Relaxed surfaces of Li2TaBiO6 (R3)

Miller indices refer to the conventional cell with roughly a = 5.2 Å, c = 28.0 Å. A slab's termination, or an adsorbate's site, needn't be the most stable one. Unless it was free, the lattice is the bulk crystal's, which may come from another functional.

A (0001) slab (8 Bi, 16 Li, 48 O and 8 Ta atoms), relaxed in r2SCAN+rVV10 with the first 40 atoms held:
80
Lattice="5.1923 0 0 0 8.9933 0 0 0 32.8718" pbc="T T F"
Ta 2.596 1.499 12.165
Ta 0 5.996 12.165
O 1.579 0.174 13.148
O 4.252 1.28 13.148
O 1.958 3.042 13.148
O 4.175 4.671 13.148
O 1.656 5.777 13.148
O 4.554 7.539 13.148
Li 0 2.998 13.751
Li 2.596 7.494 13.751
Ta 0 0 14.436
Ta 2.596 4.497 14.436
O 0.703 1.527 15.397
O 3.567 3.124 15.397
O 0.922 4.342 15.397
O 3.299 6.024 15.397
O 0.971 7.621 15.397
O 3.518 8.838 15.397
Li 2.596 1.499 16.091
Li 0 5.996 16.091
Bi 0 2.998 16.78
Bi 2.596 7.494 16.78
O 1.781 0.124 17.762
O 4.194 1.481 17.762
O 1.813 2.892 17.762
O 4.378 4.621 17.762
O 1.598 5.977 17.762
O 4.409 7.388 17.762
Li 0 0 18.562
Li 2.596 4.497 18.562
Bi 2.596 1.499 19.167
Bi 0 5.996 19.167
O 3.627 0.033 20.187
O 0.811 1.339 20.187
O 3.35 3.125 20.187
O 1.031 4.53 20.187
O 3.407 5.835 20.187
O 0.754 7.621 20.187
Li 0 2.998 20.834
Li 2.596 7.494 20.834
Bi 0 0 7.491
Bi 2.596 4.496 7.491
O 4.329 1.586 8.472
O 1.655 2.956 8.472
O 4.401 4.451 8.472
O 1.733 6.082 8.472
O 4.251 7.453 8.472
O 1.805 8.948 8.472
Li 2.596 1.499 9.306
Li 0 5.995 9.306
Bi 0 2.998 9.785
Bi 2.596 7.494 9.785
O 3.335 0.11 10.87
O 1.024 1.553 10.869
O 3.429 2.833 10.869
O 0.739 4.607 10.87
O 3.62 6.049 10.869
O 0.833 7.33 10.869
Li 0 0 11.484
Li 2.596 4.496 11.485
Ta 0.07 0.119 21.474
Ta 2.597 4.449 21.509
O 4.551 1.561 22.423
O 1.578 3.156 22.442
O 4.218 4.247 22.48
O 1.9 5.981 22.48
O 1.543 8.687 22.556
O 4.056 7.906 22.821
Li 2.607 1.565 23.436
Ta 0.038 3.109 23.862
Ta 2.3 7.136 23.934
O 3.708 8.619 24.014
O 0.97 1.646 24.62
O 3.58 2.793 24.704
Li 0.112 0.113 25.041
O 0.75 4.425 24.952
O 3.282 6.018 25
O 0.906 7.471 25.059
Li 2.579 4.27 25.258
Li 5.06 5.978 25.39

A (2 -1 -1 12) slab (12 Bi, 24 Li, 72 O and 12 Ta atoms), relaxed in r2SCAN+rVV10 with the first 40 atoms held:
120
Lattice="8.9933 0 0 2.9978 13.9606 0 0 0 24.4114" pbc="T T F"
O 6.123 7.872 10.92
O 9.022 0.77 10.979
O 8.833 7.914 10.959
O 2.843 0.933 11.126
O 3.031 8.078 11.106
O 6.122 0.97 11.159
Bi 5.996 3.103 11.215
Bi 4.497 6.629 11.175
Ta 2.998 10.116 11.179
Ta 10.492 13.566 11.224
O 6.17 11.948 11.503
O 8.975 4.948 11.553
Li 7.494 6.225 11.626
O 2.779 12.005 11.554
Li 8.993 2.642 11.728
O 3.122 5.084 11.676
O 5.89 5.108 11.697
Li 5.996 9.674 11.671
Li 4.497 13.107 11.734
O 9.038 12.23 11.756
O 4.525 2.701 12.714
O 4.336 9.846 12.694
O 10.619 9.803 12.655
O 7.528 10.009 12.841
O 1.625 2.901 12.894
O 7.339 2.864 12.861
Bi 8.993 8.56 12.91
Ta 7.494 12.047 12.914
Ta 2.998 1.536 12.959
Bi 1.499 5.034 12.951
O 10.667 13.879 13.238
O 4.479 6.879 13.288
O 7.276 13.936 13.289
O 7.619 7.015 13.411
O 10.386 7.039 13.432
Li 2.998 8.156 13.361
Li 10.492 11.605 13.406
O 1.543 0.2 13.491
Li 5.996 1.078 13.469
Li 4.497 4.574 13.463
O 3.135 5.361 6.632
O 6.968 4.204 7.236
O 8.252 4.022 7.339
O 9.02 10.886 7.443
O 2.727 11.125 7.396
O 2.792 8.332 7.462
Li 4.907 9.373 7.469
O 5.737 11.045 7.612
O 5.961 1.378 7.692
Bi 4.383 2.724 7.704
Bi 8.889 13.109 7.752
O 9.067 0.862 7.946
Ta 10.534 9.87 7.916
Ta 2.952 6.493 7.96
O 6.189 8.02 8.016
Li 6.137 6.08 8.118
O 3.144 1.156 8.192
Li 7.633 1.978 8.226
Li 3.089 12.798 8.173
O 9.1 8.388 8.315
O 1.525 6.051 9.086
O 4.413 6.098 9.092
O 7.501 12.721 9.229
Ta 7.464 8.221 9.32
Ta 5.908 11.512 9.317
O 10.275 13.009 9.342
Bi 1.453 1.055 9.36
O 7.514 6.121 9.384
O 4.59 12.944 9.445
Bi 8.939 4.665 9.463
O 1.441 3.183 9.668
O 4.564 3.195 9.753
O 7.243 10.057 9.828
O 10.585 10.066 9.801
O 7.61 3.085 9.898
O 4.471 10.264 10.006
Li 10.354 7.794 10.062
Li 8.803 11.161 10.159
Li 4.452 0.108 10.562
Li 2.985 3.588 10.587
O 6.152 11.705 14.418
O 9.101 4.553 14.538
O 2.948 11.904 14.53
O 8.856 11.917 14.457
O 6.038 4.75 14.587
O 2.936 4.856 14.556
Bi 4.494 10.503 14.651
Ta 3.155 13.898 14.715
Ta 7.518 3.483 14.761
Bi 6.087 6.913 14.764
O 3.061 1.937 15.019
O 8.912 9.012 15.017
O 8.715 1.828 15.085
O 5.954 2.013 15.052
O 3.128 8.879 15.077
O 5.893 8.925 15.2
Li 7.372 10.195 15.274
Li 1.303 3.023 15.473
Ta 4.515 2.063 16.15
Bi 10.492 8.887 16.237
O 4.178 13.597 16.222
Ta 3.086 5.327 16.342
Li 9.007 5.635 16.427
O 7.256 6.46 16.363
Bi 8.94 12.463 16.421
O 4.47 6.669 16.464
O 10.62 13.56 16.472
O 7.403 3.498 16.637
Li 5.686 12.354 16.563
O 4.502 10.716 16.681
Li 7.829 1.6 16.803
O 1.644 6.877 16.759
Li 4.836 8.717 16.791
Li 3.055 11.99 16.809
O 4.299 3.829 16.927
Li 6.177 4.938 16.908
O 4.764 0.463 17.035
O 1.6 4.487 17.029
O 10.363 10.777 17.042
O 7.389 11.427 16.997

A (2 -1 -1 12) slab (12 Bi, 24 Li, 72 O and 12 Ta atoms), relaxed in r2SCAN+rVV10 with the first 40 atoms held:
120
Lattice="8.9933 0 0 2.9978 13.9606 0 0 0 24.4114" pbc="T T F"
O 6.123 7.872 10.92
O 9.022 0.77 10.979
O 8.833 7.914 10.959
O 2.843 0.933 11.126
O 3.031 8.078 11.106
O 6.122 0.97 11.159
Bi 5.996 3.103 11.215
Bi 4.497 6.629 11.175
Ta 2.998 10.116 11.179
Ta 10.492 13.566 11.224
O 6.17 11.948 11.503
O 8.975 4.948 11.553
Li 7.494 6.225 11.626
O 2.779 12.005 11.554
Li 8.993 2.642 11.728
O 3.122 5.084 11.676
O 5.89 5.108 11.697
Li 5.996 9.674 11.671
Li 4.497 13.107 11.734
O 9.038 12.23 11.756
O 4.525 2.701 12.714
O 4.336 9.846 12.694
O 10.619 9.803 12.655
O 7.528 10.009 12.841
O 1.625 2.901 12.894
O 7.339 2.864 12.861
Bi 8.993 8.56 12.91
Ta 7.494 12.047 12.914
Ta 2.998 1.536 12.959
Bi 1.499 5.034 12.951
O 10.667 13.879 13.238
O 4.479 6.879 13.288
O 7.276 13.936 13.289
O 7.619 7.015 13.411
O 10.386 7.039 13.432
Li 2.998 8.156 13.361
Li 10.492 11.605 13.406
O 1.543 0.2 13.491
Li 5.996 1.078 13.469
Li 4.497 4.574 13.463
O 3.13 5.307 6.653
O 6.952 4.446 7.145
O 8.161 4.023 7.343
O 2.794 8.298 7.44
O 9.039 10.829 7.417
O 2.741 11.1 7.404
Li 4.91 9.371 7.461
O 5.733 11.04 7.616
Bi 4.425 2.726 7.716
Bi 8.921 13.096 7.723
O 5.945 1.343 7.79
O 9.064 0.844 7.94
Ta 10.542 9.841 7.913
Ta 2.953 6.467 7.961
O 6.203 8.035 8.014
Li 6.15 6.11 8.113
O 3.126 1.196 8.177
Li 7.631 1.945 8.248
Li 3.103 12.774 8.181
O 9.118 8.347 8.335
O 1.536 6.038 9.103
O 4.421 6.101 9.09
O 7.509 12.723 9.196
Ta 7.473 8.227 9.324
Ta 5.924 11.516 9.317
Bi 1.445 1.055 9.356
O 7.5 6.125 9.412
O 4.603 12.948 9.445
O 10.274 12.992 9.354
Bi 8.926 4.671 9.457
O 1.413 3.179 9.681
O 4.55 3.194 9.768
O 7.259 10.064 9.829
O 10.588 10.056 9.801
O 7.589 3.091 9.881
O 4.478 10.271 10.017
Li 10.354 7.787 10.063
Li 8.824 11.179 10.145
Li 4.458 0.156 10.487
Li 2.967 3.592 10.583
O 6.153 11.706 14.425
O 9.101 4.553 14.54
O 2.948 11.903 14.533
O 8.856 11.915 14.461
O 6.038 4.75 14.589
O 2.937 4.856 14.558
Bi 4.496 10.503 14.647
Ta 3.153 13.899 14.71
Ta 7.517 3.484 14.759
Bi 6.085 6.914 14.761
O 3.059 1.936 15.021
O 8.911 9.009 15.019
O 8.714 1.826 15.085
O 5.954 2.013 15.053
O 3.133 8.877 15.082
O 5.894 8.926 15.202
Li 7.373 10.196 15.276
Li 1.303 3.023 15.474
Ta 4.513 2.061 16.15
Bi 10.493 8.886 16.235
O 4.176 13.594 16.221
Ta 3.085 5.325 16.343
Li 9.01 5.629 16.427
O 7.26 6.46 16.359
Bi 8.939 12.461 16.423
O 4.476 6.664 16.463
O 10.619 13.559 16.472
O 7.403 3.497 16.636
Li 5.691 12.357 16.555
O 4.499 10.717 16.68
Li 7.823 1.598 16.8
O 1.648 6.876 16.759
Li 4.828 8.713 16.786
Li 3.053 11.991 16.808
O 4.3 3.827 16.927
Li 6.176 4.937 16.904
O 4.762 0.46 17.034
O 1.602 4.48 17.028
O 10.364 10.772 17.045
O 7.389 11.425 17.001

A (1 1 -2 12) slab (12 Bi, 24 Li, 72 O and 12 Ta atoms), relaxed in r2SCAN+rVV10 with the first 40 atoms held:
120
Lattice="8.9933 0 0 2.9978 13.9606 0 0 0 24.4762" pbc="T T F"
O 6.024 12.196 10.92
O 9.12 5.262 11.047
Li 4.497 6.254 11.024
Li 2.998 9.688 10.961
Li 10.492 13.183 10.967
Li 5.996 2.805 11.069
O 2.838 5.219 11.086
O 3.124 11.997 11.1
O 8.838 12.033 11.067
O 6.029 5.055 11.233
O 2.98 1.082 11.543
Bi 2.998 3.21 11.52
Ta 1.499 6.697 11.516
Ta 8.993 10.146 11.471
Bi 7.494 13.644 11.48
O 5.777 8.053 11.619
O 9.168 8.11 11.568
O 6.12 0.945 11.665
O 8.887 0.922 11.686
O 3.042 7.828 11.821
Li 7.494 7.757 12.696
O 10.521 10.265 12.655
Li 5.996 11.252 12.702
Li 1.499 0.874 12.804
O 4.624 3.331 12.782
O 7.334 3.288 12.821
Li 8.993 4.323 12.76
O 4.342 10.102 12.802
O 7.621 10.065 12.835
O 1.532 3.124 12.968
Ta 4.497 8.215 13.206
Bi 2.998 11.713 13.215
Bi 7.494 1.278 13.255
Ta 5.996 4.765 13.252
O 4.671 6.179 13.303
O 10.474 13.111 13.278
O 10.273 6.122 13.354
O 4.621 12.975 13.4
O 7.388 12.951 13.421
O 7.539 5.897 13.556
O 5.886 1.702 7.37
O 2.953 2.466 7.369
O 9.3 9.367 7.406
O 3.108 5.303 7.459
Li 4.789 10.176 7.522
Li 7.556 3.069 7.59
O 2.98 9.202 7.572
O 9.397 12.221 7.6
Li 3.518 13.815 7.58
O 9.032 1.781 7.737
Li 6.271 6.801 7.685
O 5.856 8.67 7.834
Li 1.299 3.542 7.867
O 6.119 4.665 7.87
Bi 4.45 3.567 7.976
O 8.695 4.694 8.1
Ta 10.466 10.547 8.075
O 3.116 11.751 8.134
Ta 6.052 0.048 8.215
Bi 2.986 7.21 8.214
O 5.758 11.713 8.254
Li 8.829 8.204 8.906
Li 2.909 1.261 9.125
Li 7.305 11.522 9.247
O 7.464 0.13 9.344
O 7.296 7.066 9.283
O 7.559 13.904 9.304
O 4.38 13.954 9.298
O 4.606 7.068 9.376
O 10.432 7.209 9.472
Ta 4.532 12.038 9.621
Ta 5.989 8.658 9.728
Bi 9.026 1.645 9.767
O 7.402 2.963 9.835
Bi 7.587 5.081 9.767
O 1.689 2.855 9.869
O 4.421 2.905 9.923
O 4.602 9.975 9.907
O 10.299 10.129 9.874
O 7.581 9.733 10.033
Li 4.368 2.088 14.081
Li 2.863 5.542 14.293
Li 10.489 9.139 14.275
O 6.007 8.282 14.385
Li 8.921 12.637 14.39
O 9.066 1.331 14.534
O 2.79 1.3 14.579
O 3.183 8.215 14.632
O 5.952 1.22 14.662
O 8.839 8.152 14.654
Bi 7.45 9.667 14.932
O 9.213 4.222 14.991
O 6.015 11.121 14.991
Ta 1.479 2.746 15.129
O 5.685 4.289 15.058
Ta 8.923 6.178 15.069
Bi 5.96 13.265 15.077
O 2.857 11.076 15.217
O 9.089 10.909 15.281
O 3.109 3.828 15.537
O 1.625 6.363 16.022
Li 4.568 11.064 16.172
O 7.75 13.365 16.174
O 7.806 6.05 16.49
O 4.569 13 16.492
Ta 5.912 0.947 16.556
Ta 4.758 3.72 16.631
Li 0.255 0.489 16.667
Li 8.263 3.607 16.651
Bi 3.075 7.668 16.665
O 0.898 2.331 16.784
Bi 10.484 11.255 16.804
O 6.571 2.778 16.875
O 6.629 9.04 17.076
O 10.363 13.932 17.097
O 4.318 1.931 17.249
O 10.858 9.234 17.203
O 5.394 9.389 17.221
Li 6.337 6.213 17.5
O 4.81 5.162 17.72

A (1 0 -1 10) slab (10 Bi, 20 Li, 60 O and 10 Ta atoms), relaxed in r2SCAN+rVV10 with the first 37 atoms held:
100
Lattice="5.1923 0 0 0 17.6557 0 0 0 26.6236" pbc="T T F"
O 1.031 7.884 11.302
Bi 0 6.101 11.393
Ta 2.596 14.894 11.449
O 3.567 16.567 11.359
Li 2.596 0.658 11.628
Li 0 9.526 11.563
O 4.409 4.176 11.85
O 1.656 13.126 11.867
O 3.35 9.077 12.045
O 0.703 0.267 12.203
O 4.175 14.065 12.451
Bi 2.596 3.567 12.627
O 1.598 5.374 12.596
Ta 0 12.421 12.585
Li 2.596 7.053 12.7
Li 0 15.804 12.823
O 0.811 10.593 12.989
O 3.518 1.695 13.092
O 4.378 6.525 13.313
O 1.958 15.448 13.312
O 0.971 2.728 13.735
O 3.627 11.701 13.678
Ta 0 1.056 13.825
Bi 2.596 9.918 13.77
Li 2.596 13.344 13.939
Li 0 4.475 14.005
O 1.813 7.993 14.226
O 4.252 16.944 14.243
O 0.754 12.894 14.421
O 3.299 4.084 14.579
O 1.579 0.226 14.827
Bi 0 7.384 15.004
O 4.194 9.191 14.972
Ta 2.596 16.238 14.962
Li 0 10.871 15.076
Li 2.596 1.966 15.2
O 3.407 14.411 15.365
O 0.29 6.09 6.89
O 2.226 14.943 7.039
Li 0.806 7.976 7.183
O 0.607 10.028 7.393
O 0.71 3.058 7.79
Ta 5.174 4.75 8.04
Bi 2.564 13.324 8.032
O 3.493 11.583 8.09
Li 2.69 16.495 8.153
O 3.375 4.511 8.426
O 4.509 16.307 8.547
O 2.031 7.774 8.6
O 0.725 12.778 8.698
Bi 2.594 2.247 8.804
Ta 0.063 10.832 8.857
Li 2.507 6.001 9.095
O 1.799 0.265 9.306
Li 5.102 14.554 9.328
O 4.232 9.354 9.568
O 0.804 5.255 9.694
O 3.282 14.043 9.832
O 1.593 10.299 10.03
Ta 2.562 8.59 10.111
Bi 5.174 17.347 10.101
O 4.254 1.502 10.166
O 3.425 6.75 10.626
O 0.954 15.487 10.701
Li 0.07 2.842 10.842
Li 2.654 11.751 10.833
O 1.911 2.729 10.857
O 4.568 11.669 10.994
O 0.94 5.539 15.42
O 1.767 10.325 15.721
O 4.561 1.651 15.75
O 1.077 15.586 16.122
Ta 2.596 4.889 16.157
O 3.52 6.577 16.177
Li 2.623 8.296 16.245
Bi 0.008 13.811 16.174
Li 0.084 17.226 16.327
O 1.646 3.064 16.432
O 4.547 11.673 16.69
O 3.447 16.85 16.766
O 0.81 7.985 16.917
O 4.074 4.011 17.212
Ta 0.069 2.51 17.281
Bi 2.653 11.22 17.283
O 1.77 13.017 17.552
O 0.886 0.785 17.931
O 3.475 9.36 17.98
O 1.745 4.99 18.134
O 4.575 14.03 18.074
Li 2.826 14.723 18.074
Ta 0.104 8.95 18.339
Bi 2.734 0.066 18.438
O 3.738 1.821 18.642
Li 2.856 3.492 18.705
O 1.109 10.536 18.72
Li 0.311 12.506 18.662
O 1.014 3.861 18.786
Li 0.426 5.922 19.036
O 2.518 16.133 19.521
O 0.126 7.716 19.617

A (10-11) slab (12 Bi, 24 Li, 72 O and 12 Ta atoms), relaxed in r2SCAN+rVV10 with the first 46 atoms held:
120
Lattice="9.8002 0 0 2.751 10.0136 0 0 0 28.3649" pbc="T T F"
Bi 4.879 1.352 11.941
O 6.725 4.35 11.89
Bi 6.254 6.359 11.941
O 8.1 9.356 11.89
O 3.973 3.286 12.035
O 5.348 8.293 12.035
Li 1.994 2.144 12.421
Li 3.37 7.151 12.421
O 0.895 0.416 12.473
O 2.27 5.423 12.473
Bi 8.068 3.168 13.042
O 9.536 4.616 13.039
Bi 9.444 8.175 13.042
O 10.912 9.623 13.039
O 6.31 1.994 13.283
O 7.685 7.001 13.283
Li 5.14 3.973 13.53
Li 6.515 8.979 13.53
O 3.6 0.974 13.612
O 4.976 5.981 13.612
O 1.932 3.137 14.213
Ta 1.401 5 14.153
O 3.307 8.144 14.213
Ta 2.777 10.007 14.153
O 8.99 1.845 14.327
O 10.365 6.852 14.327
Li 7.033 0.76 14.618
O 7.156 4.264 14.622
Li 8.408 5.767 14.618
O 8.532 9.27 14.622
O 1.434 0.661 15.305
Ta 3.105 1.839 15.272
O 4.487 3.196 15.273
O 2.809 5.668 15.305
Ta 4.481 6.846 15.272
O 5.863 8.203 15.273
Li 10.113 2.606 15.738
O 9.966 4.558 15.715
Li 11.489 7.613 15.738
O 11.342 9.564 15.715
O 6.725 1.657 16.329
O 8.1 6.664 16.329
Bi 6.254 3.667 16.381
Bi 7.63 8.673 16.381
O 3.973 0.594 16.475
O 5.348 5.601 16.475
O 6.937 6.591 7.236
O 5.436 2.04 7.322
Bi 5.033 4.064 7.518
O 10.634 3.219 8.066
O 2.314 8.235 8.065
Li 6.475 8.233 8.189
Li 3.441 9.673 8.197
Li 1.882 4.688 8.295
O 8.236 2.028 8.492
O 9.664 7.043 8.546
Bi 6.558 0.887 8.663
Bi 8.003 5.827 8.722
O 7.791 9.585 8.674
O 6.498 4.371 8.88
Li 3.544 0.693 9.02
O 3.577 3.863 9.036
O 5.061 9.098 9.063
Ta 9.868 2.664 9.619
Ta 11.251 7.709 9.568
O 0.562 0.825 9.795
O 1.975 5.841 9.809
O 8.954 4.501 9.934
O 10.323 9.495 9.866
O 5.804 1.985 10.224
O 7.185 7.022 10.187
Li 8.47 8.494 10.201
Li 7.106 3.371 10.317
O 1.453 3.344 10.826
Ta 3.145 4.533 10.82
O 2.841 8.346 10.845
Ta 4.483 9.486 10.802
O 3.136 0.883 10.881
O 4.514 5.848 10.9
Li 8.754 0.287 11.282
O 8.545 2.263 11.264
Li 10.168 5.311 11.293
O 9.947 7.277 11.272
Li 4.756 9.357 16.639
Li 3.292 4.468 16.739
O 3.622 7.728 16.919
O 2.362 2.705 16.987
O 10.88 6.903 17.386
Bi 8.06 0.514 17.485
O 9.754 1.813 17.493
Bi 9.395 5.49 17.489
O 7.675 4.266 17.79
Li 6.61 6.25 17.782
O 8.981 9.285 17.802
O 6.262 8.132 17.882
O 5.099 3.232 18.129
Li 5.356 1.157 18.36
O 3.32 5.542 18.638
Ta 1.402 2.423 18.726
Ta 2.535 7.341 18.658
O 11.597 9.171 18.805
O 10.272 4.123 18.89
O 2.492 0.409 18.964
O 7.234 1.515 19.037
Li 8.462 2.886 19.084
O 8.49 6.467 19.129
Li 9.698 8.018 19.249
Ta 4.496 4.284 19.526
O 5.684 6.175 19.487
O 3.764 0.276 19.596
Ta 5.727 8.396 19.631
O 2.888 3.294 19.877
O 11.238 6.826 20.045
O 3.901 8.211 19.958
O 0.477 1.618 20.089
Li 1.663 5.005 20.063
Li 2.781 9.869 20.247
Bi 7.287 5.818 20.811
O 5.628 4.127 20.969
O 6.82 7.912 21.081

A (10-10) slab (14 Bi, 28 Li, 84 O and 14 Ta atoms), relaxed in r2SCAN+rVV10 with the first 60 atoms held:
140
Lattice="5.1923 0 0 0 27.9914 0 0 0 24.2866" pbc="T T F"
O 1.579 19.671 10.448
O 3.567 12.59 10.496
O 3.35 17.38 10.495
O 1.781 24.285 10.498
Ta 0 0.027 10.622
O 3.299 3.259 10.594
Li 0 3.954 10.622
O 1.598 5.624 10.64
Bi 0 7.03 10.622
O 1.958 10.34 10.578
Li 0 10.943 10.622
Bi 0 13.973 10.622
Li 0 18.027 10.622
Ta 0 20.96 10.622
Li 0 25.085 10.622
O 3.627 26.71 10.589
O 1.813 14.955 10.728
O 1.656 1.01 10.841
O 3.407 8.049 10.783
O 3.518 21.92 10.777
O 4.175 1.01 11.947
O 4.378 5.624 11.997
O 0.971 21.92 11.995
O 0.754 26.71 11.994
Ta 2.596 2.299 12.121
Li 2.596 6.424 12.121
O 1.031 8.049 12.088
Ta 2.596 9.358 12.121
O 0.703 12.59 12.093
Li 2.596 13.284 12.121
O 4.194 14.955 12.139
Bi 2.596 16.36 12.121
O 4.554 19.671 12.077
Li 2.596 20.274 12.121
Bi 2.596 23.304 12.121
Li 2.596 27.357 12.121
O 4.409 24.285 12.227
O 0.922 3.259 12.276
O 4.252 10.34 12.34
O 0.811 17.38 12.281
O 1.579 10.34 13.446
O 3.567 3.259 13.494
O 3.35 8.049 13.493
O 1.781 14.955 13.496
O 1.958 1.01 13.576
Li 0 1.613 13.62
Bi 0 4.643 13.62
Li 0 8.696 13.62
Ta 0 11.629 13.62
Li 0 15.754 13.62
O 3.627 17.38 13.587
Ta 0 18.688 13.62
O 3.299 21.92 13.592
Li 0 22.615 13.62
O 1.598 24.285 13.638
Bi 0 25.69 13.62
O 1.813 5.624 13.726
O 3.518 12.59 13.775
O 1.656 19.671 13.839
O 3.407 26.71 13.78
O 4.805 8.358 6.611
O 0.815 15.089 6.627
O 0.4 1.118 6.687
O 3.978 22.137 7.061
Li 0.087 6.516 7.28
O 1.765 5.701 7.436
Li 0.068 27.209 7.358
Li 0.014 13.437 7.491
O 3.986 25.706 7.476
O 3.476 3.289 7.63
O 1.63 24.429 7.568
O 1.708 10.494 7.677
O 3.501 12.691 7.658
Bi 5.1 16.411 7.715
O 3.395 17.439 7.65
O 1.857 19.848 7.734
Li 0.024 20.586 7.715
Ta 4.987 2.242 7.928
Ta 0.207 9.409 7.91
Bi 5 23.622 7.859
Li 2.497 21.707 8.379
O 4.081 10.257 8.948
Ta 2.66 11.811 8.938
O 1.059 3.135 8.991
Bi 2.555 4.78 8.957
O 4.336 15.034 9.032
Ta 2.566 18.816 9.038
O 4.292 0.96 9.13
O 4.415 5.758 9.106
O 0.91 8.111 9.073
O 1.114 17.317 9.064
O 0.664 21.947 9.082
Bi 2.657 25.588 9.105
O 0.957 12.749 9.161
O 0.961 26.881 9.175
Li 2.64 8.951 9.342
Li 2.625 15.904 9.269
O 4.26 19.696 9.282
Li 2.532 1.829 9.371
O 4.11 24.125 9.562
O 0.894 3.276 15.031
O 4.413 10.381 15.036
O 0.85 17.392 14.996
O 4.182 19.627 14.978
O 4.253 24.313 15.029
O 0.82 12.6 15.082
Li 2.595 4.205 15.169
O 4.258 5.524 15.225
Bi 2.62 6.973 15.206
Bi 2.547 13.832 15.161
O 4.221 15.108 15.185
Ta 2.556 20.829 15.189
O 1.065 22.121 15.218
O 1.024 26.648 15.153
O 0.91 8.219 15.319
Li 2.67 18.042 15.318
Ta 2.648 27.853 15.254
O 4.124 1.218 15.377
Li 2.51 25.074 15.366
Ta 0.251 2.133 16.35
Ta 5.015 9.299 16.36
O 3.452 26.729 16.435
O 1.902 5.687 16.532
Bi 0.05 16.267 16.482
O 1.805 19.759 16.474
Bi 5.071 23.16 16.476
Li 4.951 12.264 16.645
O 1.639 0.914 16.658
Li 5.105 19.389 16.706
O 3.635 21.767 16.717
O 3.504 8.269 16.755
O 3.193 12.772 16.75
O 1.573 15.006 16.804
Li 0.054 26.262 16.799
Li 0.133 5.088 16.93
O 4.086 17.669 17.21
O 0.992 24.532 17.317
Li 2.155 11.414 17.385
O 0.515 10.549 17.521
O 4.906 3.266 17.615
